Relaxed structures: Fd-3m C(100) on Fm-3m LiF(100)

5 cells of C(100) on 4 of LiF(100), with [031] along [011]; the film is strained by −0.3% and −0.3% in the plane and +0.1% along its normal. The learned potential PET-MAD placed the film on the substrate, for up to three pairs of terminations. DFT then relaxed up to 6 Å on each side of the interface, with the rest of the substrate held and the rest of the film rigid, and the same atoms of each slab alone.

The slab of Fm-3m LiF(100) alone (36 F and 36 Li atoms), relaxed in r2SCAN+rVV10:
72
Lattice="5.6093 0 0 0 5.6093 0 0 0 30.24" pbc="T T F"
F 1.407 1.402 7.134
F 4.212 1.402 7.134
F 1.407 4.207 7.134
F 4.212 4.207 7.134
Li 0.002 2.803 7.216
Li 2.806 2.803 7.216
Li 0.002 5.607 7.216
Li 2.806 5.607 7.216
Li 1.407 1.404 9.15
Li 4.211 1.404 9.15
Li 1.407 4.209 9.15
Li 4.211 4.209 9.15
F 0.003 0 9.161
F 2.807 0 9.161
F 0.003 2.804 9.161
F 2.807 2.804 9.161
Li 0 0 11.15
Li 2.805 0 11.15
F 1.402 1.402 11.15
F 4.207 1.402 11.15
Li 0 2.805 11.15
Li 2.805 2.805 11.15
F 1.402 4.207 11.15
F 4.207 4.207 11.15
F 0 0 13.133
F 2.805 0 13.133
Li 1.402 1.402 13.133
Li 4.207 1.402 13.133
F 0 2.805 13.133
F 2.805 2.805 13.133
Li 1.402 4.207 13.133
Li 4.207 4.207 13.133
Li 0 0 15.116
Li 2.805 0 15.116
F 1.402 1.402 15.116
F 4.207 1.402 15.116
Li 0 2.805 15.116
Li 2.805 2.805 15.116
F 1.402 4.207 15.116
F 4.207 4.207 15.116
F 0 0 17.099
F 2.805 0 17.099
Li 1.402 1.402 17.099
Li 4.207 1.402 17.099
F 0 2.805 17.099
F 2.805 2.805 17.099
Li 1.402 4.207 17.099
Li 4.207 4.207 17.099
Li 2.802 0.001 19.09
Li 5.607 0.001 19.09
F 1.402 1.403 19.09
F 4.206 1.403 19.09
Li 2.802 2.805 19.09
Li 5.607 2.805 19.09
F 1.401 4.208 19.09
F 4.206 4.208 19.09
F 2.803 0.002 21.078
F 5.607 0.002 21.078
Li 1.399 1.403 21.09
Li 4.204 1.404 21.091
F 2.803 2.807 21.078
F 5.607 2.806 21.078
Li 1.399 4.208 21.092
Li 4.204 4.209 21.088
Li 2.801 0.002 23.031
Li 5.605 0 23.031
Li 2.802 2.807 23.031
Li 5.606 2.805 23.031
F 1.399 1.404 23.09
F 4.204 1.405 23.09
F 1.4 4.209 23.09
F 4.205 4.21 23.091

The strained slab of Fd-3m C(100) alone (80 C and 10 H atoms), relaxed in r2SCAN+rVV10:
90
Lattice="5.6093 0 0 0 5.6093 0 0 0 28" pbc="T T F"
C 5.025 1.688 6.814
C 2.151 0.252 6.999
C 2.03 2.965 7.008
C 3.268 3.574 6.998
C 0.913 5.248 7.011
C 5.47 0.547 7.625
C 4.293 2.653 7.642
C 2.092 1.609 7.688
C 1.05 3.899 7.686
C 3.13 4.923 7.679
C 5.464 3.312 8.515
C 4.328 5.511 8.509
C 0.952 1.137 8.63
C 3.235 2.076 8.635
C 2.091 4.412 8.724
C 4.89 4.411 9.432
C 3.785 1.004 9.49
C 0.389 2.204 9.486
C 2.657 3.259 9.533
C 1.521 5.56 9.53
C 2.654 0.482 10.401
C 4.892 1.605 10.381
C 1.522 2.727 10.401
C 3.781 3.841 10.381
C 0.396 4.979 10.379
C 5.454 0.483 11.277
C 2.089 1.605 11.277
C 4.333 2.727 11.277
C 0.967 3.849 11.277
C 3.211 4.971 11.277
C 0.967 1.044 12.168
C 3.211 2.166 12.168
C 5.454 3.288 12.168
C 2.089 4.41 12.168
C 4.333 5.532 12.168
C 3.772 1.044 13.059
C 0.406 2.166 13.059
C 2.65 3.288 13.059
C 4.894 4.41 13.059
C 1.528 5.532 13.059
C 2.65 0.483 13.95
C 4.894 1.605 13.95
C 1.528 2.727 13.95
C 3.772 3.849 13.95
C 0.406 4.971 13.95
C 5.454 0.483 14.841
C 2.089 1.605 14.841
C 4.333 2.727 14.841
C 0.967 3.849 14.841
C 3.211 4.971 14.841
C 0.967 1.044 15.732
C 3.211 2.166 15.732
C 5.454 3.288 15.732
C 2.089 4.41 15.732
C 4.333 5.532 15.732
C 3.771 1.044 16.618
C 0.406 2.166 16.618
C 2.65 3.288 16.618
C 4.893 4.41 16.618
C 1.528 5.532 16.618
C 2.65 0.483 17.507
C 4.893 1.605 17.507
C 1.528 2.727 17.507
C 3.771 3.849 17.507
C 0.406 4.971 17.507
C 5.452 0.482 18.391
C 2.087 1.604 18.391
C 4.33 2.726 18.391
C 0.965 3.848 18.391
C 3.208 4.97 18.391
C 0.962 1.042 19.291
C 3.206 2.164 19.291
C 5.449 3.286 19.291
C 2.084 4.408 19.291
C 4.327 5.53 19.291
C 3.903 1.111 20.127
C 0.537 2.233 20.127
C 2.781 3.355 20.127
C 5.025 4.477 20.127
C 1.659 5.599 20.127
H 2.56 0.437 20.379
H 4.804 1.559 20.379
H 1.438 2.681 20.379
H 3.682 3.803 20.379
H 0.317 4.925 20.379
H 3.553 0.934 21.145
H 0.188 2.056 21.145
H 2.431 3.178 21.145
H 4.675 4.299 21.145
H 1.31 5.421 21.145
